Relaxed structures: Pnma LaFeO3(110) on P63mc BeO(0001)A

1 cell of LaFeO3(110) on 8 of BeO(0001)A, with [001] along [11-20]; the film is strained by −2.8% and −2.8% in the plane and +2.1% along its normal. The learned potential PET-MAD placed the film on the substrate, for up to three pairs of terminations. DFT then relaxed up to 6 Å on each side of the interface, with the rest of the substrate held and the rest of the film rigid, and the same atoms of each slab alone.

The interface (72 Be, 16 Fe, 16 La and 120 O atoms), relaxed in r2SCAN+rVV10:
224
Lattice="5.3774 0 0 0 9.3139 0 0 0 51.2" pbc="T T F"
O 1.344 0.777 6.549
O 2.69 3.108 6.548
O 5.375 3.108 6.549
O 4.032 5.434 6.549
O 0.001 7.765 6.548
O 2.686 7.765 6.549
Be 4.032 3.884 6.953
Be 1.343 8.541 6.953
Be 0.241 1.694 7.069
Be 2.448 1.693 7.066
Be 1.343 3.609 7.064
Be 2.929 6.351 7.069
Be 5.137 6.35 7.066
Be 4.032 8.266 7.064
O 2.703 1.545 8.645
O 5.363 1.545 8.645
O 1.344 3.898 8.644
O 0.014 6.202 8.645
O 2.674 6.202 8.645
O 4.033 8.555 8.644
O 4.032 3.882 8.694
O 1.344 8.539 8.694
Be 1.344 0.745 9.203
Be 4.033 0.777 9.199
Be 2.716 3.122 9.203
Be 5.35 3.122 9.202
Be 1.345 5.434 9.199
Be 4.033 5.402 9.203
Be 0.028 7.779 9.203
Be 2.661 7.779 9.202
O 1.344 0.776 10.837
O 4.033 0.776 10.837
O 0 3.105 10.837
O 2.689 3.105 10.837
O 1.344 5.433 10.837
O 4.033 5.433 10.837
O 0 7.762 10.837
O 2.689 7.762 10.837
Be 0 1.552 11.37
Be 2.689 1.552 11.37
Be 1.344 3.881 11.37
Be 4.033 3.881 11.37
Be 0 6.209 11.37
Be 2.689 6.209 11.37
Be 1.344 8.538 11.37
Be 4.033 8.538 11.37
O 0 1.552 13.02
O 2.689 1.552 13.02
O 1.344 3.881 13.02
O 4.033 3.881 13.02
O 0 6.209 13.02
O 2.689 6.209 13.02
O 1.344 8.538 13.02
O 4.033 8.538 13.02
Be 1.344 0.776 13.553
Be 4.033 0.776 13.553
Be 0 3.105 13.553
Be 2.689 3.105 13.553
Be 1.344 5.433 13.553
Be 4.033 5.433 13.553
Be 0 7.762 13.553
Be 2.689 7.762 13.553
O 1.344 0.776 15.203
O 4.033 0.776 15.203
O 0 3.105 15.203
O 2.689 3.105 15.203
O 1.344 5.433 15.203
O 4.033 5.433 15.203
O 0 7.762 15.203
O 2.689 7.762 15.203
Be 0 1.552 15.736
Be 2.689 1.552 15.736
Be 1.344 3.881 15.736
Be 4.033 3.881 15.736
Be 0 6.209 15.736
Be 2.689 6.209 15.736
Be 1.344 8.538 15.736
Be 4.033 8.538 15.736
O 0 1.552 17.387
O 2.689 1.552 17.387
O 1.344 3.881 17.387
O 4.033 3.881 17.387
O 0 6.209 17.387
O 2.689 6.209 17.387
O 1.344 8.538 17.387
O 4.033 8.538 17.387
Be 1.344 0.776 17.919
Be 4.033 0.776 17.919
Be 0 3.105 17.919
Be 2.689 3.105 17.919
Be 1.344 5.433 17.919
Be 4.033 5.433 17.919
Be 0 7.762 17.919
Be 2.689 7.762 17.919
O 1.344 0.776 19.57
O 4.033 0.776 19.57
O 0 3.105 19.57
O 2.689 3.105 19.57
O 1.344 5.433 19.57
O 4.033 5.433 19.57
O 0 7.762 19.57
O 2.689 7.762 19.57
Be 0 1.552 20.103
Be 2.689 1.552 20.103
Be 1.344 3.881 20.103
Be 4.033 3.881 20.103
Be 0 6.209 20.103
Be 2.689 6.209 20.103
Be 1.344 8.538 20.103
Be 4.033 8.538 20.103
O 0.006 1.567 21.739
O 2.682 1.569 21.736
O 0.005 6.207 21.724
O 2.681 6.2 21.723
O 1.349 8.544 21.725
O 1.342 3.879 21.753
O 4.034 3.876 21.755
O 4.037 8.542 21.817
Be 1.347 0.786 22.346
Be 4.03 0.875 22.277
Be 0.006 3.096 22.277
Be 2.68 3.098 22.275
Be 1.338 5.442 22.293
Be 4.034 5.454 22.286
Be 0.076 7.723 22.269
Be 2.623 7.715 22.263
Be 4.037 8.542 23.699
O 1.35 0.799 23.939
O 4.025 0.782 23.893
O 1.325 5.431 23.91
O 4.036 5.426 23.892
O 2.704 7.745 23.875
O 0.009 7.774 23.891
O 0 3.136 23.959
O 2.684 3.141 23.952
Be 4.03 3.91 24.215
Be 1.343 3.916 24.255
Be 0.008 1.529 24.626
Be 2.677 6.169 24.583
Be 5.371 6.218 24.6
Be 1.377 8.559 24.578
Be 2.672 1.553 24.655
O 5.274 1.512 26.126
O 2.682 6.041 26.076
O 5.27 6.266 26.108
O 1.492 8.496 26.088
O 2.764 1.593 26.167
La 3.973 8.54 26.487
Fe 1.332 0.869 27.219
Fe 4.002 5.359 27.275
La 1.308 6.838 28.075
O 5.377 9.019 28.193
O 2.867 4.248 28.259
La 4.066 2.208 28.416
O 0.068 4.764 28.433
O 3.751 6.879 28.42
O 2.737 0.02 28.493
O 1.052 2.097 28.639
Fe 1.413 3.793 29.46
Fe 4.136 8.442 29.64
O 0.293 7.506 30.319
O 4.462 0.745 30.606
O 2.696 2.769 30.6
La 4.136 5.379 30.573
La 1.466 0.648 30.722
O 1.788 5.32 30.695
O 5.374 3.341 30.81
O 2.962 7.824 31.033
Fe 4.109 2.251 31.828
Fe 1.402 6.906 31.813
O 5.222 6.026 32.62
La 1.369 3.877 32.845
O 2.865 1.213 32.927
O 1.048 8.482 32.929
O 0.179 1.724 33.043
O 3.736 3.767 33.05
La 4.058 8.375 33.129
O 2.535 6.223 33.352
Fe 1.408 0.691 34.141
Fe 4.096 5.347 34.142
O 0.282 4.473 34.928
La 4.134 2.318 35.151
O 4.456 6.925 35.234
O 2.638 8.971 35.233
O 5.326 0.167 35.352
O 1.766 2.212 35.355
La 1.445 6.816 35.435
O 2.97 4.664 35.661
Fe 1.407 3.79 36.449
Fe 4.095 8.447 36.448
O 5.222 2.91 37.235
La 1.369 0.761 37.461
O 1.048 5.367 37.544
O 2.865 7.412 37.542
O 3.736 0.652 37.665
La 4.058 5.26 37.744
O 0.179 7.922 37.658
O 2.535 3.108 37.967
Fe 4.096 2.232 38.757
Fe 1.408 6.889 38.756
O 0.302 1.431 39.514
La 4.107 8.452 39.726
O 2.7 5.866 39.783
O 4.391 3.796 39.917
O 1.726 8.42 39.907
La 1.407 3.789 39.962
O 0.002 6.306 39.977
O 2.961 1.532 40.22
Fe 1.406 0.689 40.962
Fe 4.069 5.399 41.152
O 5.203 9.218 41.668
O 2.764 4.345 42.104
La 1.33 7.015 42.112
O 3.722 7.02 42.117
O 1.074 2.215 42.173
La 4.026 2.231 42.211
O 0.117 4.807 42.318
O 2.492 9.302 42.538
Fe 1.361 3.834 43.211
Fe 4.236 8.561 43.171
O 0.406 7.887 44.028
O 4.317 0.914 44.175
La 1.295 0.81 44.425
O 1.57 3.043 44.761

The strained slab of Pnma LaFeO3(110) alone (16 Fe, 16 La and 48 O atoms), relaxed in r2SCAN+rVV10:
80
Lattice="5.3774 0 0 0 9.3139 0 0 0 32" pbc="T T F"
O 4.336 6.183 6.493
La 4.011 8.379 6.783
O 1.66 8.212 7.087
O 3.116 1.273 7.24
Fe 4.068 5.313 8.015
Fe 1.548 0.614 8.059
O 5.162 9.154 8.7
O 2.819 4.319 8.919
La 1.352 6.921 9.028
O 3.756 6.897 9.09
O 1.037 2.119 9.159
La 4.043 2.126 9.179
O 0.095 4.819 9.153
O 2.502 9.243 9.572
Fe 1.407 3.756 10.102
Fe 4.116 8.454 10.288
O 0.307 7.601 11.034
O 4.448 0.73 11.349
O 2.698 2.805 11.29
La 4.122 5.374 11.294
O 1.759 5.338 11.386
O 0.02 3.312 11.496
La 1.436 0.684 11.553
O 3.023 7.741 11.77
Fe 4.112 2.267 12.53
Fe 1.425 6.909 12.536
O 5.233 6.04 13.325
O 2.876 1.227 13.632
La 1.38 3.891 13.55
O 1.058 8.496 13.633
O 0.19 1.738 13.748
O 3.747 3.781 13.755
La 4.068 8.389 13.834
O 2.545 6.237 14.057
Fe 1.419 0.705 14.846
Fe 4.106 5.361 14.847
O 0.292 4.487 15.632
La 4.145 2.332 15.856
O 4.466 6.939 15.939
O 2.649 8.985 15.938
O 5.336 0.181 16.057
O 1.777 2.226 16.06
La 1.456 6.83 16.14
O 2.981 4.678 16.365
Fe 1.417 3.804 17.154
Fe 4.106 8.46 17.153
O 5.233 2.924 17.94
La 1.38 0.775 18.165
O 1.058 5.381 18.249
O 2.876 7.426 18.247
O 3.747 0.666 18.37
La 4.068 5.274 18.449
O 0.19 7.936 18.363
O 2.545 3.122 18.672
Fe 4.106 2.245 19.462
Fe 1.419 6.903 19.461
O 0.312 1.445 20.219
La 4.118 8.466 20.431
O 2.711 5.88 20.487
O 4.402 3.81 20.622
O 1.736 8.434 20.612
La 1.417 3.803 20.667
O 0.013 6.32 20.682
O 2.971 1.546 20.925
Fe 1.416 0.703 21.667
Fe 4.08 5.412 21.857
O 5.213 9.232 22.373
O 2.775 4.358 22.809
La 1.341 7.029 22.817
O 3.733 7.034 22.822
O 1.084 2.228 22.878
La 4.036 2.245 22.916
O 0.128 4.821 23.023
O 2.503 0.002 23.243
Fe 1.371 3.848 23.916
Fe 4.246 8.575 23.876
O 0.417 7.901 24.733
O 4.328 0.928 24.88
La 1.306 0.824 25.13
O 1.581 3.057 25.465

The interface (72 Be, 16 Fe, 16 La and 120 O atoms), relaxed in r2SCAN+rVV10:
224
Lattice="5.3774 0 0 0 9.3139 0 0 0 51.2" pbc="T T F"
O 1.344 0.777 6.755
O 2.69 3.108 6.754
O 5.375 3.108 6.755
O 4.032 5.434 6.755
O 0.001 7.765 6.754
O 2.686 7.765 6.755
Be 4.032 3.884 7.159
Be 1.343 8.541 7.159
Be 0.241 1.694 7.275
Be 2.448 1.693 7.273
Be 1.343 3.609 7.271
Be 2.929 6.351 7.275
Be 5.137 6.35 7.273
Be 4.032 8.266 7.271
O 2.703 1.545 8.851
O 5.363 1.545 8.851
O 1.344 3.898 8.85
O 4.032 3.882 8.9
O 0.014 6.202 8.851
O 2.674 6.202 8.851
O 1.344 8.539 8.9
O 4.033 8.555 8.85
Be 1.344 0.745 9.409
Be 4.033 0.777 9.406
Be 2.716 3.122 9.409
Be 5.35 3.122 9.408
Be 1.345 5.434 9.406
Be 4.033 5.402 9.409
Be 0.028 7.779 9.409
Be 2.661 7.779 9.408
O 1.344 0.776 11.043
O 4.033 0.776 11.043
O 0 3.105 11.043
O 2.689 3.105 11.043
O 1.344 5.433 11.043
O 4.033 5.433 11.043
O 0 7.762 11.043
O 2.689 7.762 11.043
Be 0 1.552 11.576
Be 2.689 1.552 11.576
Be 1.344 3.881 11.576
Be 4.033 3.881 11.576
Be 0 6.209 11.576
Be 2.689 6.209 11.576
Be 1.344 8.538 11.576
Be 4.033 8.538 11.576
O 0 1.552 13.226
O 2.689 1.552 13.226
O 1.344 3.881 13.226
O 4.033 3.881 13.226
O 0 6.209 13.226
O 2.689 6.209 13.226
O 1.344 8.538 13.226
O 4.033 8.538 13.226
Be 1.344 0.776 13.759
Be 4.033 0.776 13.759
Be 0 3.105 13.759
Be 2.689 3.105 13.759
Be 1.344 5.433 13.759
Be 4.033 5.433 13.759
Be 0 7.762 13.759
Be 2.689 7.762 13.759
O 1.344 0.776 15.41
O 4.033 0.776 15.41
O 0 3.105 15.41
O 2.689 3.105 15.41
O 1.344 5.433 15.41
O 4.033 5.433 15.41
O 0 7.762 15.41
O 2.689 7.762 15.41
Be 0 1.552 15.943
Be 2.689 1.552 15.943
Be 1.344 3.881 15.943
Be 4.033 3.881 15.943
Be 0 6.209 15.943
Be 2.689 6.209 15.943
Be 1.344 8.538 15.943
Be 4.033 8.538 15.943
O 0 1.552 17.593
O 2.689 1.552 17.593
O 1.344 3.881 17.593
O 4.033 3.881 17.593
O 0 6.209 17.593
O 2.689 6.209 17.593
O 1.344 8.538 17.593
O 4.033 8.538 17.593
Be 1.344 0.776 18.126
Be 4.033 0.776 18.126
Be 0 3.105 18.126
Be 2.689 3.105 18.126
Be 1.344 5.433 18.126
Be 4.033 5.433 18.126
Be 0 7.762 18.126
Be 2.689 7.762 18.126
O 1.344 0.776 19.776
O 4.033 0.776 19.776
O 0 3.105 19.776
O 2.689 3.105 19.776
O 1.344 5.433 19.776
O 4.033 5.433 19.776
O 0 7.762 19.776
O 2.689 7.762 19.776
Be 0 1.552 20.309
Be 2.689 1.552 20.309
Be 1.344 3.881 20.309
Be 4.033 3.881 20.309
Be 0 6.209 20.309
Be 2.689 6.209 20.309
Be 1.344 8.538 20.309
Be 4.033 8.538 20.309
O 2.697 1.546 21.937
O 5.372 1.543 21.933
O 4.03 3.885 21.931
O 2.692 6.224 21.942
O 5.368 6.224 21.939
O 1.35 3.883 22.019
O 1.346 8.534 21.962
O 4.031 8.537 21.96
Be 1.348 0.798 22.499
Be 4.033 0.784 22.508
Be 2.76 3.059 22.485
Be 5.311 3.065 22.462
Be 4.03 5.44 22.544
Be 1.34 5.526 22.475
Be 2.696 7.752 22.482
Be 5.369 7.755 22.476
Be 1.342 3.884 23.915
O 1.351 0.768 24.11
O 4.035 0.771 24.134
O 0 3.105 24.067
O 2.681 3.098 24.117
O 1.331 5.438 24.089
O 4.025 5.452 24.133
O 5.374 7.795 24.145
O 2.691 7.788 24.168
Be 1.342 8.562 24.412
Be 4.035 8.565 24.464
Be 2.697 1.524 24.84
Be 0.002 1.555 24.786
Be 4.047 3.902 24.786
Be 2.686 6.173 24.826
Be 5.349 6.204 24.829
O 0.08 1.619 26.277
O 4.108 3.848 26.298
O 2.561 6.142 26.329
O 0.042 6.263 26.332
O 2.66 1.449 26.358
La 1.292 3.852 26.725
Fe 4.013 5.501 27.412
Fe 1.279 0.724 27.501
O 5.306 8.951 28.148
La 3.989 2.082 28.352
La 1.331 6.988 28.425
O 2.804 4.262 28.515
O 1.047 2.243 28.635
O 0.151 4.8 28.613
O 2.551 0.011 28.795
O 3.697 6.787 28.799
Fe 4.12 8.469 29.668
Fe 1.406 3.796 29.829
O 0.287 7.597 30.54
O 4.478 0.789 30.684
O 2.639 2.748 30.843
La 4.128 5.425 30.771
O 1.768 5.358 30.927
La 1.461 0.621 31.003
O 5.355 3.368 31.033
O 2.968 7.871 31.249
Fe 4.108 2.237 31.997
Fe 1.411 6.928 32.04
O 5.221 6.03 32.833
O 2.864 1.218 33.14
La 1.368 3.881 33.058
O 1.047 8.486 33.142
O 0.178 1.728 33.256
O 3.735 3.772 33.263
La 4.057 8.38 33.342
O 2.534 6.228 33.565
Fe 1.407 0.695 34.354
Fe 4.095 5.351 34.355
O 0.281 4.477 35.14
La 4.133 2.323 35.364
O 4.455 6.93 35.447
O 2.637 8.975 35.446
O 5.325 0.171 35.565
O 1.765 2.217 35.568
La 1.444 6.82 35.648
O 2.969 4.668 35.873
Fe 1.406 3.795 36.662
Fe 4.094 8.451 36.661
O 5.221 2.915 37.448
La 1.368 0.766 37.673
O 1.047 5.371 37.757
O 2.864 7.416 37.755
O 3.735 0.656 37.878
O 0.178 7.927 37.871
La 4.057 5.264 37.957
O 2.534 3.112 38.18
Fe 4.095 2.236 38.97
Fe 1.407 6.894 38.969
O 0.25 1.365 39.787
O 2.758 5.894 39.86
La 4.099 8.5 39.936
La 1.399 3.74 40.144
O 4.408 3.794 40.069
O 1.726 8.419 40.197
O 0.058 6.317 40.291
O 2.923 1.532 40.437
Fe 4.04 5.358 41.209
Fe 1.417 0.693 41.339
O 2.625 4.414 42.011
O 5.196 9.159 42.048
O 1.056 2.335 42.39
La 4.058 2.277 42.429
O 3.604 6.842 42.383
La 1.217 6.965 42.496
O 5.254 4.69 42.67
O 2.496 0.023 42.872
Fe 4.005 8.464 43.31
Fe 1.61 3.845 43.475
O 3.194 3.181 44.346
O 1.657 5.488 44.441
O 4.944 7.598 44.548
La 4.03 5.429 44.555

The strained slab of Pnma LaFeO3(110) alone (16 Fe, 16 La and 48 O atoms), relaxed in r2SCAN+rVV10:
80
Lattice="5.3774 0 0 0 9.3139 0 0 0 32" pbc="T T F"
La 1.344 3.729 6.84
O 2.28 1.609 6.941
O 4.431 3.592 7.054
O 0.481 5.972 7.134
Fe 4.279 5.313 7.977
Fe 1.292 0.686 8.131
O 5.145 9.135 8.592
O 2.542 4.468 8.73
La 3.903 2.181 8.952
O 0.913 2.274 9.106
O 3.739 6.802 9.135
La 1.382 6.86 9.065
O 5.287 4.73 9.45
O 2.47 9.306 9.418
Fe 4.12 8.468 10.113
Fe 1.36 3.788 10.251
O 0.264 7.627 11.039
O 2.772 2.828 11.16
O 4.45 0.742 11.27
O 1.745 5.37 11.395
La 4.096 5.428 11.358
La 1.431 0.649 11.547
O 0.096 3.294 11.63
O 2.967 7.823 11.729
Fe 4.115 2.239 12.492
Fe 1.412 6.941 12.537
O 5.223 6.045 13.329
O 2.866 1.233 13.637
La 1.37 3.896 13.555
O 1.049 8.502 13.639
O 0.18 1.743 13.753
O 3.737 3.787 13.76
La 4.059 8.395 13.839
O 2.535 6.243 14.062
Fe 1.409 0.71 14.851
Fe 4.097 5.366 14.852
O 0.283 4.492 15.637
La 4.135 2.338 15.861
O 4.457 6.945 15.944
O 2.639 8.99 15.943
O 5.327 0.186 16.062
O 1.767 2.232 16.065
La 1.446 6.835 16.145
O 2.971 4.684 16.37
Fe 1.408 3.81 17.159
Fe 4.096 8.466 17.158
O 5.223 2.93 17.945
La 1.37 0.781 18.17
O 1.049 5.386 18.254
O 2.866 7.431 18.252
O 3.737 0.671 18.375
O 0.18 7.942 18.368
La 4.059 5.279 18.454
O 2.535 3.127 18.677
Fe 4.097 2.251 19.467
Fe 1.409 6.909 19.466
O 0.252 1.379 20.284
O 2.76 5.909 20.357
La 4.101 8.515 20.433
La 1.401 3.755 20.641
O 4.41 3.809 20.566
O 1.728 8.434 20.694
O 0.059 6.332 20.788
O 2.925 1.547 20.934
Fe 4.042 5.373 21.706
Fe 1.419 0.708 21.836
O 2.627 4.429 22.508
O 5.198 9.174 22.545
La 4.06 2.292 22.926
O 1.058 2.35 22.887
O 3.606 6.857 22.88
La 1.219 6.98 22.993
O 5.256 4.705 23.167
O 2.498 0.038 23.369
Fe 4.006 8.479 23.807
Fe 1.612 3.86 23.972
O 3.196 3.196 24.843
O 1.658 5.503 24.938
O 4.946 7.613 25.046
La 4.032 5.444 25.052

The strained slab of Pnma LaFeO3(110) alone (16 Fe, 16 La and 48 O atoms), relaxed in r2SCAN+rVV10:
80
Lattice="5.3774 0 0 0 9.3139 0 0 0 32" pbc="T T F"
O 4.474 3.843 6.922
La 1.372 3.898 6.947
O 2.425 6.004 7.032
O 2.283 1.804 7.075
Fe 3.9 2.385 7.949
Fe 1.353 6.956 8.123
O 5.276 7.968 8.562
La 1.401 0.698 8.979
La 3.934 5.555 9.04
O 0.217 2.732 9.091
O 2.86 3.474 9.124
O 0.892 5.396 9.095
O 3.774 0.877 9.22
O 2.541 7.655 9.411
Fe 4.151 8.529 10.15
Fe 1.338 3.87 10.265
O 0.285 0.053 11.062
O 4.466 6.909 11.228
La 4.124 2.222 11.256
O 2.584 4.964 11.327
O 1.758 2.335 11.433
O 5.304 4.301 11.498
La 1.439 7.071 11.573
O 2.975 9.168 11.73
Fe 1.412 0.771 12.542
Fe 4.085 5.428 12.498
O 5.218 1.653 13.325
La 1.365 3.802 13.55
O 2.861 6.466 13.632
O 1.044 8.511 13.633
O 0.175 5.955 13.748
O 3.732 3.912 13.755
La 4.053 8.618 13.834
O 2.53 1.456 14.057
Fe 4.091 2.332 14.847
Fe 1.404 6.988 14.846
O 0.278 3.206 15.632
O 4.451 0.754 15.939
La 4.13 5.361 15.856
O 2.634 8.022 15.938
La 1.441 0.863 16.14
O 1.762 5.467 16.06
O 5.322 7.512 16.057
O 2.966 3.015 16.365
Fe 1.402 3.889 17.154
Fe 4.091 8.547 17.153
O 5.218 4.769 17.94
O 2.861 0.267 18.247
O 1.044 2.312 18.249
La 1.365 6.918 18.165
La 4.053 2.419 18.449
O 3.732 7.027 18.37
O 0.175 9.071 18.363
O 2.53 4.571 18.672
Fe 1.404 0.79 19.461
Fe 4.091 5.447 19.462
O 0.257 6.339 20.27
La 4.133 8.475 20.411
O 2.622 1.88 20.472
O 5.29 1.278 20.625
O 4.421 3.892 20.554
La 1.436 3.969 20.717
O 1.753 8.603 20.722
O 2.948 6.163 20.906
Fe 4.035 2.342 21.698
Fe 1.451 6.99 21.79
O 5.274 7.858 22.548
O 3.586 0.82 22.83
O 0.161 2.74 22.824
O 2.894 3.456 22.846
O 1.12 5.356 22.779
La 1.252 0.668 22.9
La 4.087 5.505 22.976
O 2.634 7.556 23.424
Fe 4.071 8.583 23.804
Fe 1.194 3.844 23.988
O 5.101 0.177 24.942
O 4.972 4.423 24.881
La 4.062 2.333 24.996
O 1.785 2.469 25.077
